Relaxed structures from a DFT study of AlMe2Cl adsorbed on dried amorphous SiO2, with strained, exposed Si and 1.4 free OH per nm²

They can include metastable forms and reference structures, such as a clean host or a free molecule. Learned potentials proposed many of the starting structures, and made any amorphous part.

A slab (AlC2ClH14O58Si29), relaxed in r2SCAN+rVV10 with the first 34 atoms held:
105
Lattice="12.0481 0 0 -0.1842 12.0409 0 0 0 31" pbc="T T F"
H 6.495 8.504 5
H 1.397 2.37 5.221
H 5.891 4.253 5.189
H 11.44 11.547 5.236
O 0.269 11.591 5.618
O 0.771 2.226 5.933
O 8.161 3.645 6.092
H 10.633 4.226 6.212
Si 6.606 3.958 6.436
Si 6.571 8.685 6.449
Si 0.771 0.764 6.654
O 7.192 10.182 6.744
H 2.94 4.14 6.884
Si 9.444 3.98 7.027
O 5.941 2.668 7.147
O 7.549 7.546 7.092
O 5.076 8.57 7.086
O 2.237 0.405 7.21
O 6.488 5.182 7.481
O 9.145 0.083 7.704
O 11.695 0.874 7.784
O 9.067 5.368 7.81
O 3.884 10.753 7.875
O 9.703 2.679 7.951
Si 7.654 6.183 7.968
Si 7.948 10.878 8
Si 3.326 0.06 8.346
Si 10.2 1.178 8.301
Si 4.285 9.267 8.312
O 8.806 9.659 8.647
O 2.967 8.441 8.835
O 6.863 11.426 9.101
O 5.329 9.28 9.562
O 2.308 11.819 9.685
Si 2.956 4.284 8.368
O 3.047 5.876 8.548
Si 5.34 2.51 8.629
O 4.493 1.138 8.657
O 4.318 3.685 9.011
O 1.722 3.627 9.225
O 7.396 6.422 9.549
O 6.636 2.685 9.582
Si 2.866 7.045 9.621
O 10.423 1.041 9.886
Si 9.187 9.53 10.238
O 1.425 6.811 10.323
O 10.681 10.068 10.507
O 9.219 3.214 10.65
Si 7.732 2.567 10.739
O 4.115 7.128 10.668
Si 7.129 11.63 10.676
Si 1.368 3.291 10.791
O 9.038 8.015 10.779
O 8.064 0.995 10.895
Si 10.456 2.192 11.024
O 11.826 3.036 10.968
Si 7.747 7.052 10.995
Si 5.053 8.435 10.958
O 8.11 10.419 11.078
Si 2.062 0.296 11.165
O 2.15 1.93 11.241
O 6.479 7.928 11.513
O 0.337 11.918 11.456
O 1.765 4.606 11.691
O 5.862 11.817 11.672
Si 1.215 6.15 11.796
Si 11.421 10.662 11.829
O 4.314 9.388 12.022
O 7.108 3.138 12.093
O 8.068 5.95 12.134
O 0.376 9.499 12.348
O 2.855 11.647 12.263
O 11.739 6.125 12.358
O 10.218 1.485 12.461
O 1.974 7.245 12.755
O 10.239 11.091 12.87
Si 3.629 10.443 13.038
Si 6.291 0.074 13.286
Si 9.481 0.333 13.387
Si 1.234 8.578 13.373
O 7.737 11.762 13.46
Si 7.357 2.807 13.646
Si 8.208 5.798 13.754
O 6.182 1.627 13.85
Si 11.386 6.417 13.942
O 2.481 9.566 13.871
O 4.88 11.174 13.885
O 9.775 6.161 14.12
O 8.675 2.022 14.232
O 7.625 4.32 14.246
O 0.026 7.896 14.288
H 7.452 7.756 14.526
O 7.252 6.819 14.566
O 0.135 5.392 14.901
Cl 10.28 0.117 15.413
H 11.699 4.712 15.378
Al 9.071 2.03 16.01
H 11.366 3.092 16.022
H 10.11 4.327 16.381
C 10.436 3.298 16.563
H 7.02 0.65 16.711
C 7.516 1.556 17.071
H 6.763 2.352 17.058
H 10.67 3.227 17.627
H 7.773 1.393 18.121

A slab (AlC2ClH14O58Si29), relaxed in r2SCAN+rVV10 with the first 34 atoms held:
105
Lattice="12.0481 0 0 -0.1842 12.0409 0 0 0 31" pbc="T T F"
H 6.495 8.504 5
H 1.397 2.37 5.221
H 5.891 4.253 5.189
H 11.44 11.547 5.236
O 0.269 11.591 5.618
O 0.771 2.226 5.933
O 8.161 3.645 6.092
H 10.633 4.226 6.212
Si 6.606 3.958 6.436
Si 6.571 8.685 6.449
Si 0.771 0.764 6.654
O 7.192 10.182 6.744
H 2.94 4.14 6.884
Si 9.444 3.98 7.027
O 5.941 2.668 7.147
O 7.549 7.546 7.092
O 5.076 8.57 7.086
O 2.237 0.405 7.21
O 6.488 5.182 7.481
O 9.145 0.083 7.704
O 11.695 0.874 7.784
O 9.067 5.368 7.81
O 3.884 10.753 7.875
O 9.703 2.679 7.951
Si 7.654 6.183 7.968
Si 7.948 10.878 8
Si 3.326 0.06 8.346
Si 10.2 1.178 8.301
Si 4.285 9.267 8.312
O 8.806 9.659 8.647
O 2.967 8.441 8.835
O 6.863 11.426 9.101
O 5.329 9.28 9.562
O 2.308 11.819 9.685
Si 2.977 4.295 8.356
O 3.065 5.887 8.526
Si 5.34 2.507 8.635
O 4.485 1.143 8.651
O 4.336 3.7 9.004
O 1.746 3.639 9.206
O 6.594 2.65 9.647
O 7.392 6.404 9.553
Si 2.862 7.043 9.609
O 10.466 1.076 9.869
O 1.409 6.799 10.288
Si 9.113 9.535 10.275
O 9.176 3.247 10.542
O 4.099 7.126 10.667
O 10.526 10.176 10.717
Si 7.069 11.626 10.682
Si 7.739 2.519 10.754
Si 1.376 3.321 10.767
O 9.016 8.002 10.786
O 8.117 0.941 10.855
Si 10.462 2.296 10.921
O 11.815 3.158 10.883
Si 7.735 7.024 11.003
Si 5.044 8.429 10.962
O 7.955 10.341 11.085
Si 2.038 0.291 11.167
O 2.095 1.931 11.229
O 6.453 7.872 11.53
O 0.321 11.907 11.504
O 5.795 11.93 11.642
O 1.787 4.626 11.678
Si 1.22 6.165 11.775
O 4.308 9.399 12.009
Si 11.34 10.755 12.007
O 8.074 5.91 12.143
O 7.234 2.984 12.193
O 10.214 1.594 12.336
O 2.838 11.643 12.254
O 11.754 6.102 12.371
O 0.2 9.532 12.552
O 1.943 7.312 12.697
H 4.673 5.649 12.916
Si 3.611 10.437 13.039
O 10.256 11.324 13.138
Si 9.333 0.516 13.225
Si 6.257 0.078 13.279
O 7.694 11.717 13.314
Si 1.201 8.587 13.422
Si 7.537 2.633 13.749
Si 8.316 5.646 13.727
H 4.818 4.138 13.82
C 4.543 5.195 13.904
O 2.44 9.591 13.858
O 4.849 11.191 13.864
O 6.259 1.579 13.984
Si 11.433 6.357 13.966
H 3.466 5.205 14.108
O 9.806 6.164 14.113
O 8.826 1.743 14.245
O 7.874 4.165 14.275
O 0.094 7.79 14.38
H 7.289 7.553 14.539
O 7.259 6.587 14.6
O 0.107 5.265 14.915
H 11.749 4.404 15.027
Al 5.478 6.14 15.337
Cl 5.013 8.269 15.441
H 6.233 4.303 16.967
C 5.827 5.315 17.064
H 4.911 5.228 17.657
H 6.535 5.893 17.664

A slab (AlC2ClH14O58Si29), relaxed in r2SCAN+rVV10 with the first 34 atoms held:
105
Lattice="12.0481 0 0 -0.1842 12.0409 0 0 0 31" pbc="T T F"
H 6.495 8.504 5
H 1.397 2.37 5.221
H 5.891 4.253 5.189
H 11.44 11.547 5.236
O 0.269 11.591 5.618
O 0.771 2.226 5.933
O 8.161 3.645 6.092
H 10.633 4.226 6.212
Si 6.606 3.958 6.436
Si 6.571 8.685 6.449
Si 0.771 0.764 6.654
O 7.192 10.182 6.744
H 2.94 4.14 6.884
Si 9.444 3.98 7.027
O 5.941 2.668 7.147
O 7.549 7.546 7.092
O 5.076 8.57 7.086
O 2.237 0.405 7.21
O 6.488 5.182 7.481
O 9.145 0.083 7.704
O 11.695 0.874 7.784
O 9.067 5.368 7.81
O 3.884 10.753 7.875
O 9.703 2.679 7.951
Si 7.654 6.183 7.968
Si 7.948 10.878 8
Si 3.326 0.06 8.346
Si 10.2 1.178 8.301
Si 4.285 9.267 8.312
O 8.806 9.659 8.647
O 2.967 8.441 8.835
O 6.863 11.426 9.101
O 5.329 9.28 9.562
O 2.308 11.819 9.685
Si 2.934 4.262 8.38
Si 5.342 2.51 8.622
O 3.026 5.856 8.575
O 4.498 1.133 8.661
O 4.298 3.666 9.021
O 1.692 3.589 9.234
O 6.686 2.716 9.49
O 7.392 6.453 9.534
Si 2.884 7.044 9.635
O 10.353 0.994 9.884
Si 9.223 9.569 10.241
O 1.476 6.774 10.397
O 10.747 10.015 10.518
Si 7.672 2.644 10.745
O 4.132 7.142 10.679
Si 7.136 11.663 10.687
Si 1.318 3.199 10.787
O 9.21 3.183 10.788
O 9.049 8.054 10.773
O 7.957 1.073 10.951
O 11.791 2.899 11.011
Si 7.757 7.096 10.965
Si 5.076 8.448 10.957
Si 10.395 2.07 11.088
O 8.208 10.523 11.089
Si 2.08 0.249 11.175
O 2.139 1.876 11.253
O 6.506 7.977 11.495
O 0.395 11.78 11.48
O 1.72 4.494 11.714
O 5.858 11.782 11.692
Si 1.247 6.041 11.823
Si 11.69 10.374 11.788
O 6.873 3.338 11.945
O 0.827 9.223 11.907
O 4.357 9.396 12.033
O 8.059 5.976 12.074
O 2.892 11.64 12.272
O 11.752 6.096 12.352
O 10.195 1.209 12.455
O 2.051 7.008 12.889
Si 3.688 10.46 13.039
Si 1.448 8.481 13.201
O 10.894 10.381 13.177
Si 6.225 0.192 13.286
Si 7.122 3.045 13.515
O 7.643 11.975 13.592
Si 9.171 0.926 13.717
O 6.032 1.783 13.746
Si 8.093 5.921 13.699
O 2.562 9.5 13.84
O 8.543 2.418 13.921
Si 11.296 6.455 13.874
O 4.86 11.248 13.915
O 9.714 6.158 14.045
O -0.016 8.042 14.085
O 7.297 4.547 14.158
O 7.276 7.097 14.424
H 7.785 7.86 14.728
Al 11.189 9.655 14.735
H 11.196 0.462 15.029
O 0.057 5.634 15.004
C 10.126 0.503 15.225
H 11.668 4.877 15.4
H 1.054 11.224 15.489
Cl 9.43 8.945 15.737
H 9.613 11.61 15.678
C 0.445 10.439 15.944
H 9.951 1.289 15.963
H 1.137 9.692 16.342
H -0.069 10.882 16.801

A slab (AlC2ClH14O58Si29), relaxed in r2SCAN+rVV10 with the first 34 atoms held:
105
Lattice="12.0481 0 0 -0.1842 12.0409 0 0 0 31" pbc="T T F"
H 6.495 8.504 5
H 1.397 2.37 5.221
H 5.891 4.253 5.189
H 11.44 11.547 5.236
O 0.269 11.591 5.618
O 0.771 2.226 5.933
O 8.161 3.645 6.092
H 10.633 4.226 6.212
Si 6.606 3.958 6.436
Si 6.571 8.685 6.449
Si 0.771 0.764 6.654
O 7.192 10.182 6.744
H 2.94 4.14 6.884
Si 9.444 3.98 7.027
O 5.941 2.668 7.147
O 7.549 7.546 7.092
O 5.076 8.57 7.086
O 2.237 0.405 7.21
O 6.488 5.182 7.481
O 9.145 0.083 7.704
O 11.695 0.874 7.784
O 9.067 5.368 7.81
O 3.884 10.753 7.875
O 9.703 2.679 7.951
Si 7.654 6.183 7.968
Si 7.948 10.878 8
Si 3.326 0.06 8.346
Si 10.2 1.178 8.301
Si 4.285 9.267 8.312
O 8.806 9.659 8.647
O 2.967 8.441 8.835
O 6.863 11.426 9.101
O 5.329 9.28 9.562
O 2.308 11.819 9.685
Si 3.108 4.315 8.324
O 3.187 5.906 8.482
Si 5.375 2.481 8.629
O 4.469 1.152 8.661
O 4.446 3.727 9.018
O 1.888 3.62 9.12
O 6.691 2.53 9.544
O 7.346 6.393 9.547
Si 2.876 7.027 9.572
O 10.44 1.155 9.894
O 1.39 6.731 10.153
Si 9.065 9.456 10.266
O 11.79 3.399 10.412
Si 1.35 3.359 10.619
O 10.505 10.065 10.63
O 9.117 3.251 10.673
O 4.059 7.128 10.683
Si 7.088 11.575 10.72
Si 7.717 2.426 10.754
Si 10.546 2.477 10.823
O 8.956 7.934 10.794
O 8.146 0.876 10.916
Si 7.663 6.965 11.029
Si 5 8.436 10.969
Si 1.925 0.296 11.098
O 7.96 10.288 11.121
O 1.913 1.933 11.183
O 0.226 11.849 11.287
O 6.398 7.862 11.54
O 1.752 4.602 11.609
Si 1.14 6.126 11.639
O 5.865 11.769 11.783
Si 11.294 10.719 11.871
O 4.199 9.401 11.997
O 6.953 2.848 12.088
O 7.965 5.811 12.131
O 11.657 6.047 12.178
O 2.604 11.593 12.236
O 10.856 2.067 12.353
O 0.092 9.512 12.53
O 1.829 7.276 12.574
O 10.295 11.502 12.921
Si 3.368 10.38 12.999
Si 1.046 8.488 13.351
Si 5.847 11.861 13.445
Si 10.325 1.014 13.457
Si 7.466 2.405 13.559
O 8.764 1.416 13.713
Si 8.236 5.451 13.713
Si 11.367 6.183 13.798
O 2.283 9.466 13.844
O 4.432 11.2 13.923
O 6.259 1.368 14.011
O 9.792 5.876 14.014
O 7.009 10.926 14.02
O 7.918 3.876 14.134
O -0.034 7.635 14.271
H -0.011 4.166 14.483
O 0.194 5.092 14.626
O 7.259 6.296 14.679
H 0.325 1.207 14.76
H 7.524 7.207 14.846
C 11.307 1.199 15.001
Cl 9.207 8.912 15.147
Al 8.156 10.728 15.231
H 11.062 2.126 15.524
H 11.143 0.379 15.702
H 8.505 0.887 16.517
C 8.318 11.869 16.777
H 7.447 11.702 17.42
H 9.205 11.654 17.373

A slab (AlC2ClH14O58Si29), relaxed in r2SCAN+rVV10 with the first 34 atoms held:
105
Lattice="12.0481 0 0 -0.1842 12.0409 0 0 0 31" pbc="T T F"
H 6.495 8.504 5
H 1.397 2.37 5.221
H 5.891 4.253 5.189
H 11.44 11.547 5.236
O 0.269 11.591 5.618
O 0.771 2.226 5.933
O 8.161 3.645 6.092
H 10.633 4.226 6.212
Si 6.606 3.958 6.436
Si 6.571 8.685 6.449
Si 0.771 0.764 6.654
O 7.192 10.182 6.744
H 2.94 4.14 6.884
Si 9.444 3.98 7.027
O 5.941 2.668 7.147
O 7.549 7.546 7.092
O 5.076 8.57 7.086
O 2.237 0.405 7.21
O 6.488 5.182 7.481
O 9.145 0.083 7.704
O 11.695 0.874 7.784
O 9.067 5.368 7.81
O 3.884 10.753 7.875
O 9.703 2.679 7.951
Si 7.654 6.183 7.968
Si 7.948 10.878 8
Si 3.326 0.06 8.346
Si 10.2 1.178 8.301
Si 4.285 9.267 8.312
O 8.806 9.659 8.647
O 2.967 8.441 8.835
O 6.863 11.426 9.101
O 5.329 9.28 9.562
O 2.308 11.819 9.685
Si 3.07 4.325 8.325
O 3.148 5.913 8.493
Si 5.348 2.492 8.624
O 4.461 1.156 8.652
O 4.411 3.732 9.005
O 1.846 3.641 9.129
O 7.35 6.396 9.548
O 6.613 2.541 9.605
Si 2.862 7.037 9.589
O 10.44 1.163 9.894
O 1.381 6.759 10.19
Si 9.081 9.464 10.263
O 9.086 3.293 10.512
O 11.785 3.384 10.492
Si 1.349 3.375 10.644
O 10.526 10.076 10.6
Si 7.723 2.442 10.734
O 4.056 7.133 10.688
Si 7.099 11.579 10.722
Si 10.485 2.505 10.799
O 8.963 7.942 10.796
O 8.146 0.891 10.912
Si 7.671 6.971 11.028
Si 5 8.442 10.973
Si 1.941 0.321 11.093
O 7.984 10.3 11.12
O 1.95 1.958 11.189
O 0.23 11.911 11.255
O 6.4 7.862 11.543
O 1.751 4.624 11.626
Si 1.135 6.147 11.677
Si 11.32 10.753 11.826
O 5.887 11.753 11.799
O 4.2 9.409 12
O 7.118 2.871 12.142
O 7.976 5.818 12.135
O 11.654 6.066 12.224
O 2.603 11.605 12.23
O 10.545 2.148 12.365
O 0.143 9.556 12.469
O 1.825 7.291 12.616
O 10.325 11.548 12.852
Si 3.369 10.399 12.998
Si 1.046 8.535 13.35
Si 10.382 1.001 13.487
Si 5.853 11.868 13.462
Si 7.533 2.406 13.628
Si 8.244 5.46 13.721
Si 11.344 6.263 13.835
O 2.287 9.496 13.852
O 4.427 11.224 13.915
O 8.787 1.284 14.019
O 6.263 1.419 13.975
O 9.761 5.98 14.04
O 8.046 3.863 14.179
O 7.029 11.06 14.166
O -0.075 7.732 14.259
H 0.453 1.785 14.352
H 7.106 7.172 14.609
H 11.89 4.293 14.75
O 0.149 5.2 14.716
O 7.177 6.217 14.663
C 11.6 1.371 14.815
H 11.878 0.493 15.393
Al 7.978 11.894 15.355
H 11.202 2.11 15.515
Cl 9.681 10.719 15.85
H 7.59 1.945 16.746
C 7.399 0.869 16.822
H 6.314 0.752 16.874
H 7.811 0.548 17.782

A slab (H8O58Si29), relaxed in r2SCAN+rVV10 with the first 34 atoms held:
95
Lattice="12.0481 0 0 -0.1842 12.0409 0 0 0 27" pbc="T T F"
H 6.495 8.504 5
H 1.397 2.37 5.221
H 5.891 4.253 5.189
H 11.44 11.547 5.236
O 0.269 11.591 5.618
O 0.771 2.226 5.933
O 8.161 3.645 6.092
H 10.633 4.226 6.212
Si 6.606 3.958 6.436
Si 6.571 8.685 6.449
Si 0.771 0.764 6.654
O 7.192 10.182 6.744
H 2.94 4.14 6.884
Si 9.444 3.98 7.027
O 5.941 2.668 7.147
O 7.549 7.546 7.092
O 5.076 8.57 7.086
O 2.237 0.405 7.21
O 6.488 5.182 7.481
O 9.145 0.083 7.704
O 11.695 0.874 7.784
O 9.067 5.368 7.81
O 3.884 10.753 7.875
O 9.703 2.679 7.951
Si 7.654 6.183 7.968
Si 7.948 10.878 8
Si 3.326 0.06 8.346
Si 10.2 1.178 8.301
Si 4.285 9.267 8.312
O 8.806 9.659 8.647
O 2.967 8.441 8.835
O 6.863 11.426 9.101
O 5.329 9.28 9.562
O 2.308 11.819 9.685
Si 2.982 4.295 8.355
O 3.072 5.887 8.522
Si 5.341 2.504 8.633
O 4.484 1.142 8.651
O 4.339 3.698 9.006
O 1.749 3.641 9.205
O 6.597 2.633 9.642
O 7.39 6.404 9.551
Si 2.862 7.04 9.605
O 10.459 1.075 9.87
O 1.406 6.794 10.275
Si 9.11 9.526 10.276
O 9.169 3.243 10.543
O 4.097 7.122 10.666
O 10.526 10.164 10.722
Si 7.068 11.621 10.683
Si 7.733 2.517 10.76
Si 1.372 3.323 10.763
O 9.013 7.995 10.784
O 8.114 0.936 10.877
Si 10.458 2.298 10.921
O 11.811 3.16 10.872
Si 7.736 7.008 11.011
Si 5.048 8.42 10.956
O 7.955 10.338 11.085
Si 2.027 0.293 11.161
O 2.091 1.933 11.228
O 6.454 7.873 11.525
O 0.31 11.912 11.493
O 5.787 11.922 11.641
O 1.782 4.627 11.678
Si 1.204 6.166 11.762
O 4.311 9.388 12.011
Si 11.333 10.76 12.006
O 8.065 5.895 12.14
O 7.208 2.982 12.187
O 10.221 1.597 12.337
O 11.737 6.112 12.344
O 2.82 11.636 12.255
O 0.216 9.557 12.563
O 1.937 7.309 12.682
Si 3.603 10.434 13.024
O 10.245 11.329 13.131
Si 9.321 0.524 13.215
Si 6.253 0.079 13.276
O 7.686 11.71 13.32
Si 1.193 8.577 13.418
Si 7.521 2.652 13.748
Si 8.247 5.69 13.761
Si 11.4 6.345 13.944
O 2.464 9.558 13.867
O 4.849 11.169 13.863
O 6.245 1.577 13.978
O 9.79 6.141 14.102
O 8.808 1.749 14.23
O 7.837 4.171 14.277
O 0.081 7.779 14.362
H 7.264 7.577 14.456
O 7.225 6.628 14.59
O 0.104 5.249 14.872
H 11.734 4.395 14.99
